Relaxed point defects in La4Y2O6P3Cu3 (Cmc21)

Each is one defect in a periodic cell, named by the atoms that it adds and removes. Nearby atoms may have rearranged, and its site needn't be the most stable one. Unless it was free, the lattice is the bulk crystal's, which may come from another functional.

One interstitial P atom (Cu18La24O36P19Y12, charge -1), loosely relaxed in r2SCAN:
109
Lattice="5.9707 10.3412 0 5.9707 -10.3412 0 0 0 -14.8835" pbc="T T T"
O 7.531 -6.52 -14.475
O 3.689 -2.216 -13.882
O 4.23 4.45 -13.941
O 7.878 4.449 -13.893
O 5.938 8.163 -13.859
O 8.153 -2.227 -13.834
O 2.042 1.062 -13.84
O 9.803 1.147 -13.819
O 5.913 1.199 -13.823
Y 8.416 -4.598 -13.504
Y 3.435 -4.362 -13.36
Y 3.918 2.302 -13.394
La 6.061 -7.927 -13.292
La 5.941 -1.269 -13.274
Y 1.878 -1.074 -13.34
Y 9.967 -1.06 -13.343
Y 7.886 2.254 -13.338
La 5.983 5.762 -13.264
P 5.921 -4.506 -13.019
Cu 5.966 -5.812 -11.173
Cu 7.961 -2.33 -11.208
Cu 5.936 1.134 -11.212
Cu 9.904 1.152 -11.214
Cu 5.925 8.072 -11.153
P 9.931 -3.468 -11.103
P 5.908 -3.436 -11.079
Cu 3.911 -2.287 -11.1
P 7.932 -0.012 -11.067
P 11.913 0.02 -11.112
Cu 1.987 1.147 -11.148
Cu 3.981 4.558 -11.121
Cu 7.937 4.567 -11.117
P 7.902 6.907 -11.058
P 3.944 0.002 -11.049
P 2.018 3.44 -10.975
P 5.954 3.419 -11.037
P 9.896 3.437 -10.99
La 5.946 -8.045 -8.874
La 1.972 -1.131 -8.852
La 9.907 -1.131 -8.875
La 7.95 2.283 -8.855
La 3.94 -4.618 -8.833
La 7.964 -4.611 -8.834
La 5.952 -1.151 -8.849
La 3.954 2.29 -8.844
La 5.952 5.711 -8.848
O 3.964 -2.305 -8.164
O 7.93 -2.31 -8.158
O 5.937 8.038 -8.192
O 5.953 -5.728 -8.138
O 1.967 1.137 -8.134
O 5.946 1.104 -8.147
O 9.934 1.135 -8.138
O 3.966 4.599 -8.133
O 7.939 4.591 -8.137
O 5.954 -8.131 -6.407
O 3.864 -4.537 -6.399
O 8.039 -4.547 -6.397
O 5.945 -1.277 -6.393
O 2.071 -1.102 -6.409
O 9.83 -1.1 -6.414
O 3.852 2.358 -6.375
O 8.036 2.352 -6.39
O 5.96 5.635 -6.402
Y 3.954 -2.301 -5.878
Y 7.947 -2.303 -5.878
Y 1.95 1.149 -5.876
Y 9.944 1.158 -5.882
Y 3.967 4.612 -5.867
Y 7.948 4.598 -5.87
La 5.947 -5.74 -5.782
La 5.945 1.139 -5.792
La 5.949 8.047 -5.816
Cu 5.939 -1.164 -3.756
Cu 1.972 -1.127 -3.75
Cu 9.921 -1.118 -3.793
Cu 3.932 2.309 -3.778
Cu 7.955 2.31 -3.791
Cu 5.966 5.742 -3.759
P 5.951 -10.308 -3.717
Cu 5.944 -8.023 -3.709
Cu 3.962 -4.579 -3.713
Cu 7.965 -4.565 -3.73
P 1.989 -3.442 -3.676
P 9.943 -3.435 -3.726
P 3.944 -0.001 -3.667
P 7.94 0.002 -3.704
P 5.953 3.451 -3.693
P 9.926 3.461 -3.672
P 7.941 -6.874 -3.635
P 5.96 -3.441 -3.632
La 7.989 -2.2 -1.454
La 4.02 4.54 -1.489
La 7.951 4.555 -1.48
La 5.947 8.087 -1.463
La 3.913 -2.301 -1.446
La 5.935 1.127 -1.43
La 1.932 1.222 -1.411
La 9.873 1.169 -1.449
La 6.147 -5.703 -1.29
O 5.784 -8.056 -0.812
O 8.265 -4.357 -0.845
O 1.913 -1.088 -0.775
O 3.986 2.213 -0.76
O 6.015 5.803 -0.805
O 3.898 -4.615 -0.677
O 5.914 -1.177 -0.744
O 9.984 -1.082 -0.745
O 7.883 2.263 -0.732

One interstitial P atom (Cu18La24O36P19Y12, charge -3), loosely relaxed in r2SCAN:
109
Lattice="5.9707 10.3412 0 5.9707 -10.3412 0 0 0 -14.8835" pbc="T T T"
O 6.098 -5.695 -13.768
O 8.059 -2.396 -13.803
O 3.926 -2.215 -13.772
O 9.96 0.939 -13.788
O 5.828 1.122 -13.81
O 3.843 4.483 -13.771
O 5.959 8.187 -13.774
O 2.048 1.156 -13.716
P 8.229 4.279 -13.675
Y 4.241 -4.44 -13.359
Y 8.001 -4.634 -13.292
Y 9.976 -1.232 -13.306
Y 1.977 -1.143 -13.342
Y 7.927 1.814 -13.34
Y 3.963 2.274 -13.285
La 5.921 5.779 -13.299
La 5.918 -8.043 -13.208
La 5.963 -1.188 -13.237
Cu 8.034 4.51 -11.393
Cu 7.979 -2.353 -11.165
Cu 3.951 -2.323 -11.154
Cu 2.001 1.118 -11.186
Cu 3.986 4.549 -11.17
Cu 5.976 -5.768 -11.112
P 5.97 -3.475 -11.085
P 7.963 -0.053 -11.055
Cu 5.958 1.127 -11.101
Cu 9.948 1.099 -11.115
P 3.985 6.867 -11.075
Cu 5.992 8.026 -11.144
P 3.969 -0.022 -11.021
P 2 3.428 -11.009
P 5.969 3.408 -10.973
P 7.966 6.862 -11.004
P 5.976 10.306 -11.028
P 4.025 -6.951 -10.85
La 3.95 -4.646 -8.884
La 2.002 -1.174 -8.855
La 7.988 2.306 -8.866
La 6.007 5.669 -8.894
La 5.977 -8.095 -8.828
La 7.989 -4.62 -8.849
La 5.962 -1.201 -8.839
La 9.948 -1.18 -8.847
La 3.975 2.284 -8.846
O 6.008 -5.763 -8.157
O 5.977 1.101 -8.157
O 5.958 8.007 -8.165
O 3.987 -2.327 -8.136
O 7.957 -2.322 -8.144
O 2.007 1.124 -8.113
O 9.948 1.091 -8.119
O 3.972 4.58 -8.134
O 7.961 4.573 -8.106
O 5.959 -8.182 -6.375
O 3.908 -4.592 -6.413
O 8.06 -4.562 -6.399
O 5.975 -1.277 -6.405
O 2.085 -1.114 -6.405
O 9.85 -1.13 -6.402
O 3.909 2.334 -6.379
O 8.066 2.329 -6.39
O 5.967 5.591 -6.405
Y 3.979 -2.334 -5.886
Y 7.956 -2.32 -5.867
Y 1.996 1.126 -5.872
Y 9.939 1.111 -5.867
Y 3.984 4.587 -5.881
Y 7.964 4.582 -5.869
La 5.97 -5.76 -5.812
La 5.992 1.123 -5.8
La 5.964 8.005 -5.814
Cu 5.958 -8.075 -3.768
Cu 3.981 -4.598 -3.764
Cu 7.976 -4.607 -3.773
P 2.013 -3.463 -3.844
Cu 1.998 -1.154 -3.793
Cu 3.975 2.29 -3.79
Cu 5.973 5.714 -3.767
P 5.982 -3.457 -3.719
Cu 5.962 -1.184 -3.732
Cu 9.945 -1.176 -3.737
P 3.968 -0.025 -3.688
P 7.973 -0.042 -3.696
Cu 7.98 2.282 -3.704
P 1.997 3.42 -3.721
P 3.979 6.861 -3.697
P 5.973 10.322 -3.688
P 5.987 3.43 -3.647
P 9.944 3.428 -3.625
La 7.972 4.811 -1.471
La 6.026 -5.773 -1.433
La 3.842 -2.321 -1.394
La 7.975 -2.336 -1.405
La 5.922 1.093 -1.433
La 9.956 1.064 -1.41
La 1.978 1.207 -1.43
La 3.918 4.527 -1.443
La 6.087 7.988 -1.389
O 5.673 5.681 -0.761
O 5.952 -8.062 -0.702
O 7.98 -4.606 -0.696
O 4.386 -4.487 -0.706
O 6 -1.198 -0.733
O 9.943 -1.23 -0.701
O 1.961 -0.881 -0.678
O 7.934 1.784 -0.685
O 3.955 2.264 -0.68
O 7.945 6.876 -0.642

One interstitial La atom (Cu18La25O36P18Y12, charge +3), loosely relaxed in r2SCAN:
109
Lattice="5.9707 10.3412 0 5.9707 -10.3412 0 0 0 -14.8835" pbc="T T T"
Y 1.996 -3.388 -14.463
O 6.149 -5.731 -13.914
O 2.124 1.144 -13.882
O 3.878 4.491 -13.873
O 7.992 4.598 -13.852
O 8.105 -2.361 -13.841
O 3.808 -2.27 -13.767
O 9.9 1.089 -13.828
O 6.003 1.255 -13.847
O 6.133 8.101 -13.785
La 6.017 -8.075 -13.257
Y 8.02 -4.599 -13.344
Y 10.018 -1.172 -13.329
La 6.004 -1.148 -13.261
Y 4.026 2.272 -13.342
Y 7.981 2.296 -13.336
La 4.253 -4.76 -13.073
La 5.76 5.556 -13.082
Y 2.033 -0.847 -13.035
P 2.015 -3.465 -11.172
Cu 4.013 -2.31 -11.169
Cu 8.017 -2.309 -11.184
Cu 6.012 1.132 -11.156
Cu 9.968 1.104 -11.192
Cu 5.994 8.028 -11.192
P 6.044 -3.459 -11.075
P 0.027 -0.014 -11.095
P 4.011 0.014 -11.085
P 7.997 -0.013 -11.088
P 5.984 3.395 -11.067
P 9.981 3.391 -11.062
Cu 7.989 4.541 -11.144
P 3.986 6.881 -11.094
Cu 6.044 -5.778 -10.988
Cu 2.033 1.169 -11.028
P 2.029 3.43 -11.035
Cu 3.971 4.55 -11.042
La 5.993 -8.087 -8.82
La 4 -4.605 -8.837
La 8.016 -4.588 -8.82
La 2.041 -1.164 -8.843
La 6.009 -1.184 -8.839
La 9.972 -1.16 -8.847
La 4.011 2.287 -8.816
La 8.009 2.281 -8.839
La 6.004 5.71 -8.84
O 5.997 -5.756 -8.195
O 4.009 -2.32 -8.159
O 2.021 1.114 -8.153
O 6.014 1.12 -8.168
O 7.997 4.59 -8.158
O 6.013 8.022 -8.197
O 7.998 -2.297 -8.134
O 9.977 1.12 -8.133
O 4.027 4.591 -8.147
O 6.013 -8.155 -6.388
O 3.928 -4.563 -6.386
O 8.091 -4.567 -6.382
O 6.001 -1.277 -6.369
O 2.124 -1.113 -6.382
O 9.897 -1.114 -6.369
O 3.905 2.347 -6.376
O 8.097 2.346 -6.371
O 6.01 5.622 -6.383
Y 4.016 -2.318 -5.888
Y 7.996 -2.313 -5.873
Y 2.019 1.134 -5.878
Y 9.992 1.137 -5.869
Y 4.021 4.585 -5.877
Y 7.996 4.587 -5.885
La 6.011 -5.762 -5.813
La 6.008 1.141 -5.807
La 6.009 8.028 -5.829
Cu 4.012 -4.6 -3.784
Cu 8.012 -4.605 -3.76
Cu 6.019 -1.165 -3.827
Cu 2.04 -1.145 -3.811
Cu 9.96 -1.14 -3.836
Cu 3.993 2.308 -3.765
Cu 8.014 2.294 -3.814
Cu 6.002 5.719 -3.786
Cu 6.012 -8.057 -3.737
P 4.027 -6.913 -3.651
P 2.036 -3.465 -3.673
P 6.029 -3.459 -3.662
P 0.038 0.014 -3.682
P 4.013 0.008 -3.676
P 8.003 -0.009 -3.664
P 5.998 3.436 -3.656
P 4.002 6.873 -3.675
P 2.029 3.434 -3.605
La 4.127 -2.214 -1.656
La 7.992 4.459 -1.59
La 5.881 8.118 -1.648
La 6.019 -5.742 -1.464
La 2.043 1.103 -1.455
La 4.012 4.589 -1.458
La 8.022 -2.303 -1.434
La 9.97 1.133 -1.43
La 6.011 1.153 -1.443
O 6.012 -8.069 -0.756
O 8.017 -4.594 -0.741
O 3.83 -4.458 -0.689
O 2.016 -1.364 -0.712
O 6.028 -1.153 -0.742
O 10.003 -1.158 -0.695
O 4.017 2.283 -0.731
O 8.001 2.274 -0.707
O 6.155 5.862 -0.69

One interstitial La atom (Cu18La25O36P18Y12, charge +2, atomic moments summing to 0.7 μB), loosely relaxed in r2SCAN:
109
Lattice="5.9707 10.3412 0 5.9707 -10.3412 0 0 0 -14.8835" pbc="T T T"
Y 2.005 -3.412 -14.581
O 6.156 -5.743 -13.904
O 2.125 1.138 -13.88
O 3.876 4.485 -13.867
O 8.1 -2.356 -13.838
O 3.848 -2.283 -13.8
O 9.898 1.091 -13.819
O 6.001 1.264 -13.835
O 7.987 4.59 -13.837
O 6.097 8.09 -13.813
La 6.022 -8.079 -13.259
Y 8.021 -4.606 -13.339
Y 10.021 -1.18 -13.33
Y 4.017 2.271 -13.337
Y 7.981 2.298 -13.328
La 6.004 -1.146 -13.249
La 4.229 -4.739 -13.086
Y 2.033 -0.923 -13.113
La 5.783 5.587 -13.09
Cu 4.012 -2.312 -11.156
Cu 8.018 -2.307 -11.184
Cu 6.008 1.134 -11.159
Cu 9.971 1.1 -11.197
Cu 7.991 4.542 -11.158
Cu 5.998 8.026 -11.182
P 2.017 -3.466 -11.14
P 6.046 -3.461 -11.071
P 0.033 -0.022 -11.091
P 4.009 0.004 -11.076
P 7.995 -0.012 -11.081
Cu 2.035 1.152 -11.059
P 5.986 3.401 -11.056
P 9.981 3.392 -11.054
Cu 3.972 4.552 -11.055
P 3.987 6.881 -11.083
Cu 6.044 -5.78 -11
P 2.031 3.423 -11.041
La 2.038 -1.161 -8.852
La 9.974 -1.158 -8.852
La 5.999 -8.093 -8.829
La 3.993 -4.605 -8.836
La 8.02 -4.59 -8.824
La 6.011 -1.182 -8.844
La 4.008 2.285 -8.825
La 8.01 2.277 -8.844
La 6.008 5.707 -8.839
O 5.998 -5.755 -8.191
O 4.013 -2.318 -8.157
O 6.01 1.121 -8.166
O 6.01 8.02 -8.188
O 8 -2.3 -8.134
O 2.024 1.118 -8.145
O 9.982 1.121 -8.135
O 4.026 4.589 -8.141
O 7.996 4.585 -8.147
O 6.014 -8.155 -6.392
O 3.925 -4.555 -6.38
O 8.089 -4.563 -6.383
O 6.002 -1.28 -6.373
O 2.123 -1.115 -6.389
O 9.9 -1.115 -6.369
O 3.91 2.346 -6.379
O 8.094 2.342 -6.378
O 6.012 5.623 -6.378
Y 4.014 -2.311 -5.888
Y 7.997 -2.312 -5.877
Y 2.022 1.135 -5.878
Y 9.992 1.14 -5.874
Y 4.018 4.584 -5.874
Y 7.998 4.582 -5.879
La 6.01 -5.763 -5.811
La 6.005 1.139 -5.808
La 6.014 8.028 -5.824
Cu 4.008 -4.595 -3.778
Cu 8.01 -4.603 -3.753
Cu 6.019 -1.163 -3.815
Cu 2.039 -1.142 -3.779
Cu 9.959 -1.139 -3.829
Cu 3.993 2.308 -3.759
Cu 8.013 2.291 -3.809
Cu 6.003 5.723 -3.776
Cu 6.014 -8.053 -3.734
P 4.025 -6.913 -3.663
P 6.027 -3.457 -3.659
P 0.037 0.016 -3.685
P 4.014 0.007 -3.677
P 8.003 -0.009 -3.662
P 5.998 3.438 -3.672
P 4 6.876 -3.666
P 2.033 -3.457 -3.647
P 2.032 3.438 -3.616
La 4.138 -2.219 -1.63
La 7.995 4.469 -1.576
La 5.868 8.132 -1.632
La 6.011 -5.734 -1.45
La 8.014 -2.302 -1.426
La 2.041 1.105 -1.439
La 9.968 1.139 -1.423
La 6.013 1.168 -1.433
La 4.014 4.591 -1.443
O 6.006 -8.071 -0.76
O 8.016 -4.598 -0.735
O 3.874 -4.487 -0.705
O 2.015 -1.3 -0.716
O 6.038 -1.122 -0.739
O 9.982 -1.139 -0.701
O 4.021 2.282 -0.73
O 8.002 2.272 -0.701
O 6.116 5.847 -0.706

One interstitial Y atom (Cu18La24O36P18Y13, charge +3), relaxed in r2SCAN:
109
Lattice="5.9707 10.3412 0 5.9707 -10.3412 0 0 0 -14.8835" pbc="T T T"
Y 9.95 3.44 -14.439
O 8.056 -2.351 -13.851
O 3.89 -2.295 -13.898
O 2.149 1.06 -13.883
O 5.921 1.224 -13.9
O 3.876 4.545 -13.859
O 5.966 8.16 -13.861
O 5.852 -5.695 -13.822
O 9.849 1.22 -13.812
O 8.142 4.489 -13.737
Y 7.937 -4.609 -13.352
Y 1.986 -1.169 -13.356
Y 9.951 -1.124 -13.352
Y 3.997 2.308 -13.355
La 5.974 -1.154 -13.282
La 5.972 5.745 -13.278
La 6.248 -8.201 -13.096
Y 3.988 -4.309 -13.096
Y 7.703 2.148 -13.089
P 3.998 -6.903 -11.166
Cu 5.996 -5.749 -11.208
Cu 7.991 -2.319 -11.23
Cu 9.961 1.125 -11.233
Cu 3.983 4.589 -11.211
Cu 7.984 4.579 -11.232
Cu 5.975 8.038 -11.195
P 5.984 -3.45 -11.136
P 2.003 -3.431 -11.13
Cu 3.983 -2.274 -11.071
P 0.02 -0.036 -11.107
P 3.99 -0.009 -11.059
P 7.969 -0.011 -11.133
Cu 2.05 1.11 -11.06
P 2.033 3.446 -11.109
P 5.963 3.426 -11.133
P 3.985 6.89 -11.116
Cu 5.948 1.128 -11.041
La 5.968 -8.063 -8.863
La 3.972 -4.612 -8.869
La 7.994 -4.59 -8.871
La 9.943 -1.157 -8.873
La 8 2.305 -8.869
La 5.973 5.724 -8.871
La 2.01 -1.153 -8.843
La 5.985 -1.181 -8.848
La 3.972 2.308 -8.843
O 5.977 -5.75 -8.214
O 3.991 -2.328 -8.179
O 7.973 -2.308 -8.167
O 9.958 1.142 -8.176
O 1.983 1.151 -8.174
O 5.996 1.151 -8.218
O 3.991 4.601 -8.164
O 7.966 4.589 -8.18
O 5.971 8.029 -8.201
O 5.973 -8.154 -6.399
O 3.89 -4.553 -6.398
O 8.055 -4.55 -6.395
O 5.968 -1.257 -6.412
O 2.104 -1.093 -6.405
O 9.861 -1.095 -6.395
O 3.89 2.341 -6.407
O 8.061 2.348 -6.399
O 5.98 5.629 -6.399
Y 3.989 -2.303 -5.902
Y 7.961 -2.299 -5.899
Y 1.993 1.147 -5.901
Y 9.956 1.147 -5.909
Y 3.986 4.593 -5.899
Y 7.964 4.591 -5.911
La 5.973 -5.749 -5.842
La 5.969 1.14 -5.836
La 5.975 8.041 -5.834
Cu 5.975 -8.057 -3.798
Cu 3.965 -4.581 -3.817
Cu 7.983 -4.579 -3.832
Cu 5.962 -1.155 -3.751
Cu 2.012 -1.131 -3.776
Cu 9.935 -1.146 -3.836
Cu 3.964 2.301 -3.77
Cu 7.968 2.306 -3.819
Cu 5.957 5.742 -3.832
P 1.997 -3.431 -3.679
P 5.973 -3.428 -3.683
P 9.947 -3.448 -3.676
P 0.015 -0.001 -3.677
P 7.953 -0.013 -3.677
P 2.006 3.439 -3.671
P 5.955 3.447 -3.684
P 9.949 3.442 -3.671
P 3.982 -0.002 -3.63
La 7.854 4.662 -1.658
La 6.063 -5.668 -1.621
La 9.933 1.032 -1.631
La 3.962 -2.324 -1.464
La 2.001 1.149 -1.47
La 5.99 1.183 -1.46
La 7.975 -2.302 -1.446
La 3.957 4.597 -1.448
La 5.963 8.067 -1.447
O 5.972 -1.147 -0.772
O 5.965 5.751 -0.755
O 5.821 -7.96 -0.688
O 3.95 -4.789 -0.672
O 7.938 -4.599 -0.718
O 1.988 -1.151 -0.746
O 9.945 -1.129 -0.72
O 3.985 2.303 -0.746
O 8.113 2.418 -0.669

One interstitial Y atom (Cu18La24O36P18Y13, charge +2, atomic moments summing to 0.7 μB), loosely relaxed in r2SCAN:
109
Lattice="5.9707 10.3412 0 5.9707 -10.3412 0 0 0 -14.8835" pbc="T T T"
Y 9.947 3.442 -14.531
O 3.896 -2.297 -13.9
O 2.154 1.053 -13.879
O 5.923 1.209 -13.899
O 3.878 4.545 -13.859
O 5.969 8.17 -13.854
O 5.887 -5.692 -13.832
O 8.052 -2.345 -13.84
O 9.844 1.2 -13.794
O 8.106 4.495 -13.752
Y 1.992 -1.171 -13.355
Y 3.998 2.301 -13.354
Y 7.938 -4.61 -13.349
La 5.973 -1.158 -13.277
Y 9.952 -1.123 -13.344
La 5.979 5.744 -13.273
La 6.229 -8.189 -13.105
Y 3.982 -4.364 -13.135
Y 7.727 2.169 -13.11
P 3.998 -6.906 -11.152
Cu 5.996 -5.749 -11.213
Cu 7.989 -2.32 -11.229
Cu 9.959 1.123 -11.243
Cu 3.984 4.591 -11.215
Cu 7.986 4.576 -11.231
Cu 5.977 8.037 -11.196
P 5.982 -3.455 -11.116
P 2.004 -3.437 -11.112
Cu 3.982 -2.286 -11.088
P 0.02 -0.035 -11.098
P 3.99 -0.013 -11.069
P 7.968 -0.011 -11.109
Cu 2.049 1.111 -11.072
Cu 5.951 1.128 -11.057
P 2.034 3.444 -11.105
P 5.962 3.425 -11.132
P 3.986 6.89 -11.108
La 5.962 -8.066 -8.868
La 3.978 -4.614 -8.88
La 7.994 -4.583 -8.881
La 2.013 -1.151 -8.851
La 5.98 -1.183 -8.859
La 9.947 -1.161 -8.882
La 3.976 2.303 -8.852
La 8.001 2.309 -8.876
La 5.969 5.721 -8.88
O 5.984 -5.754 -8.204
O 3.988 -2.326 -8.169
O 7.971 -2.304 -8.162
O 5.996 1.15 -8.206
O 9.956 1.14 -8.167
O 1.984 1.154 -8.169
O 3.988 4.595 -8.162
O 7.963 4.593 -8.177
O 5.977 8.026 -8.194
O 5.973 -8.154 -6.399
O 3.891 -4.552 -6.408
O 8.054 -4.551 -6.401
O 5.97 -1.256 -6.415
O 2.101 -1.094 -6.406
O 9.861 -1.097 -6.404
O 3.889 2.343 -6.408
O 8.063 2.35 -6.401
O 5.98 5.629 -6.4
Y 3.99 -2.302 -5.898
Y 7.962 -2.3 -5.895
Y 1.992 1.145 -5.896
Y 9.956 1.143 -5.901
Y 3.983 4.595 -5.899
Y 7.968 4.592 -5.911
La 5.971 -5.748 -5.833
La 5.971 1.14 -5.827
La 5.97 8.045 -5.829
Cu 5.974 -8.056 -3.792
Cu 3.965 -4.579 -3.794
Cu 7.982 -4.579 -3.824
Cu 2.012 -1.129 -3.772
Cu 9.935 -1.147 -3.826
Cu 3.963 2.301 -3.767
Cu 7.969 2.308 -3.808
Cu 5.956 5.742 -3.831
P 1.995 -3.429 -3.684
P 5.972 -3.427 -3.687
P 9.946 -3.447 -3.678
Cu 5.963 -1.153 -3.749
P 0.014 0 -3.685
P 7.956 -0.011 -3.686
P 2.005 3.44 -3.669
P 5.954 3.447 -3.681
P 9.949 3.446 -3.663
P 3.982 0 -3.635
La 7.836 4.67 -1.655
La 6.078 -5.665 -1.613
La 9.938 1.038 -1.602
La 3.964 -2.328 -1.452
La 1.993 1.152 -1.464
La 5.993 1.185 -1.454
La 7.975 -2.298 -1.44
La 3.957 4.597 -1.445
La 5.961 8.077 -1.438
O 5.975 -1.15 -0.772
O 5.945 5.774 -0.76
O 5.842 -7.962 -0.694
O 3.949 -4.763 -0.688
O 7.956 -4.577 -0.718
O 1.993 -1.151 -0.746
O 9.939 -1.141 -0.713
O 3.986 2.292 -0.743
O 8.089 2.416 -0.681

O in place of one P atom (Cu18La24O37P17Y12, charge +1), loosely relaxed in r2SCAN:
108
Lattice="5.9707 10.3412 0 5.9707 -10.3412 0 0 0 -14.8835" pbc="T T T"
O 5.968 -5.658 -13.881
O 8.025 -2.335 -13.892
O 9.867 1.105 -13.869
O 8.061 4.537 -13.89
O 3.881 4.587 -13.914
O 5.93 8.131 -13.916
O 3.876 -2.293 -13.787
O 5.908 1.227 -13.799
O 2.229 1.011 -13.739
Y 3.984 -4.642 -13.389
Y 7.955 -4.589 -13.377
Y 1.903 -1.215 -13.4
Y 9.944 -1.153 -13.378
Y 7.981 2.31 -13.378
Y 3.996 2.403 -13.404
La 5.978 -8.051 -13.278
La 6.011 -1.176 -13.297
La 5.954 5.753 -13.307
Cu 3.978 -2.633 -11.28
Cu 5.977 -5.75 -11.192
Cu 7.994 -2.32 -11.188
Cu 9.949 1.138 -11.212
Cu 1.899 1.201 -11.222
Cu 6.22 1.298 -11.235
P 9.942 3.451 -11.15
Cu 3.963 4.622 -11.182
Cu 7.968 4.587 -11.216
Cu 5.937 8.037 -11.161
P 6.023 -3.454 -11.136
P 9.939 -3.442 -11.129
P 7.982 -0.043 -11.136
P 2.035 3.457 -11.142
P 5.93 3.478 -11.143
P 7.909 6.91 -11.133
P 5.987 10.293 -11.143
O 3.944 0.041 -9.932
La 5.958 -8.056 -8.856
La 2.1 -1.09 -8.908
La 5.865 -1.105 -8.91
La 3.971 2.198 -8.912
La 3.961 -4.611 -8.847
La 7.984 -4.579 -8.849
La 9.929 -1.155 -8.849
La 7.999 2.319 -8.844
La 5.952 5.734 -8.846
O 5.969 -5.748 -8.199
O 7.951 -2.295 -8.171
O 9.953 1.146 -8.165
O 6.048 1.186 -8.179
O 3.976 4.608 -8.165
O 7.953 4.599 -8.159
O 5.949 8.033 -8.195
O 3.984 -2.372 -8.15
O 1.918 1.189 -8.145
O 5.942 -8.134 -6.39
O 3.887 -4.571 -6.389
O 8.046 -4.542 -6.399
O 5.939 -1.237 -6.421
O 2.118 -1.077 -6.413
O 9.849 -1.092 -6.401
O 3.888 2.325 -6.411
O 8.082 2.366 -6.387
O 5.971 5.634 -6.398
Y 3.982 -2.308 -5.892
Y 7.934 -2.284 -5.922
Y 1.975 1.16 -5.895
Y 9.953 1.151 -5.883
Y 3.978 4.583 -5.916
Y 7.958 4.598 -5.88
La 5.965 -5.748 -5.816
La 5.976 1.154 -5.821
La 5.985 8.054 -5.846
Cu 5.969 -8.054 -3.757
Cu 3.964 -4.586 -3.773
Cu 7.97 -4.581 -3.807
Cu 5.964 -1.155 -3.762
Cu 2.006 -1.134 -3.785
Cu 9.932 -1.134 -3.805
Cu 3.964 2.308 -3.785
Cu 7.973 2.31 -3.775
Cu 5.965 5.738 -3.792
P 5.974 -10.333 -3.677
P 1.996 -3.447 -3.678
P 5.966 -3.437 -3.677
P 9.944 -3.445 -3.688
P 7.962 0.001 -3.671
P 1.994 3.443 -3.675
P 5.971 3.453 -3.675
P 3.977 -0.001 -3.646
P 9.949 3.443 -3.641
La 5.978 -5.735 -1.472
La 3.956 -2.297 -1.466
La 7.968 -2.295 -1.501
La 2.024 1.134 -1.465
La 9.936 1.143 -1.468
La 5.959 1.163 -1.463
La 3.955 4.615 -1.51
La 7.967 4.595 -1.482
La 5.947 8.056 -1.505
O 7.943 -4.581 -0.75
O 5.972 5.744 -0.786
O 6.018 -8.076 -0.737
O 3.986 -4.57 -0.735
O 1.965 -1.159 -0.741
O 5.964 -1.152 -0.745
O 9.934 -1.14 -0.747
O 3.978 2.326 -0.744
O 7.932 2.28 -0.728

O in place of one La atom (Cu18La23O37P18Y12, charge -3), loosely relaxed in r2SCAN:
108
Lattice="5.9707 10.3412 0 5.9707 -10.3412 0 0 0 -14.8835" pbc="T T T"
O 5.971 -5.642 -13.907
O 3.888 -2.376 -13.854
O 8.053 -2.376 -13.854
O 2.102 1.066 -13.891
O 9.837 1.064 -13.892
O 5.97 1.225 -13.869
O 3.9 4.53 -13.888
O 8.039 4.529 -13.891
O 5.969 8.102 -13.889
Y 3.996 -4.647 -13.336
Y 7.946 -4.647 -13.338
Y 1.974 -1.155 -13.334
La 5.971 -1.169 -13.26
Y 9.968 -1.155 -13.335
Y 3.966 2.272 -13.332
Y 7.976 2.272 -13.332
La 5.972 5.716 -13.286
La 5.972 -8.058 -13.22
P 5.969 -3.491 -11.168
Cu 3.961 -2.333 -11.22
Cu 7.984 -2.333 -11.216
Cu 1.977 1.139 -11.153
Cu 5.972 1.122 -11.17
Cu 9.968 1.138 -11.155
P 2.009 3.444 -11.194
P 5.97 3.408 -11.156
P 9.931 3.443 -11.197
Cu 3.98 4.561 -11.242
Cu 7.964 4.561 -11.239
Cu 5.971 8.03 -11.216
P 5.97 10.298 -11.231
Cu 5.972 -5.786 -11.105
P 3.96 -0.017 -11.124
P 7.979 -0.017 -11.119
P 3.988 6.872 -11.125
P 7.953 6.874 -11.124
La 3.891 -4.588 -8.924
La 8.055 -4.588 -8.925
La 5.971 -1.273 -8.863
La 1.945 -1.085 -8.886
La 9.999 -1.095 -8.884
La 3.93 2.266 -8.885
La 8.019 2.269 -8.884
La 5.963 5.702 -8.906
O 5.969 -5.644 -8.219
O 3.878 -2.282 -8.18
O 8.061 -2.282 -8.178
O 5.974 1.085 -8.215
O 4.017 4.566 -8.175
O 7.919 4.571 -8.179
O 5.975 7.994 -8.19
O 2.226 1.008 -8.088
O 9.72 1.005 -8.09
O 5.973 -4.191 -7.794
O 5.974 -1.325 -6.43
O 3.931 2.353 -6.363
O 8.019 2.353 -6.365
O 5.972 5.622 -6.409
O 3.746 -4.591 -6.343
O 8.191 -4.601 -6.338
O 2.044 -1.166 -6.328
O 9.898 -1.165 -6.33
O 5.973 -8.178 -6.134
Y 3.966 -2.362 -5.928
Y 7.979 -2.366 -5.928
Y 1.992 1.124 -5.928
La 5.974 1.105 -5.853
Y 9.953 1.123 -5.93
Y 4.029 4.56 -5.884
Y 7.914 4.56 -5.887
La 5.972 -5.781 -5.815
La 5.969 8.005 -5.815
Cu 5.969 -8.102 -3.874
Cu 3.956 -4.617 -3.793
Cu 7.983 -4.617 -3.792
Cu 2.008 -1.167 -3.791
Cu 5.97 -1.199 -3.769
Cu 9.931 -1.168 -3.79
Cu 3.966 2.276 -3.783
Cu 7.975 2.274 -3.784
P 5.972 -3.478 -3.678
P 3.984 -0.036 -3.67
P 7.96 -0.038 -3.668
P 5.973 3.418 -3.657
Cu 5.97 5.706 -3.71
P 1.998 3.416 -3.62
P 9.947 3.416 -3.62
P 3.982 6.862 -3.618
P 7.962 6.864 -3.618
P 5.972 10.297 -3.595
La 5.971 -5.771 -1.452
La 1.985 1.123 -1.451
La 9.951 1.12 -1.452
La 3.957 -2.334 -1.434
La 7.981 -2.332 -1.435
La 5.972 1.143 -1.435
La 3.958 4.558 -1.446
La 7.98 4.561 -1.447
La 5.97 8.048 -1.443
O 5.97 -1.178 -0.754
O 5.968 5.714 -0.77
O 5.968 -8.069 -0.722
O 3.982 -4.617 -0.728
O 7.961 -4.615 -0.729
O 1.999 -1.177 -0.719
O 9.942 -1.178 -0.72
O 3.99 2.27 -0.729
O 7.953 2.272 -0.729
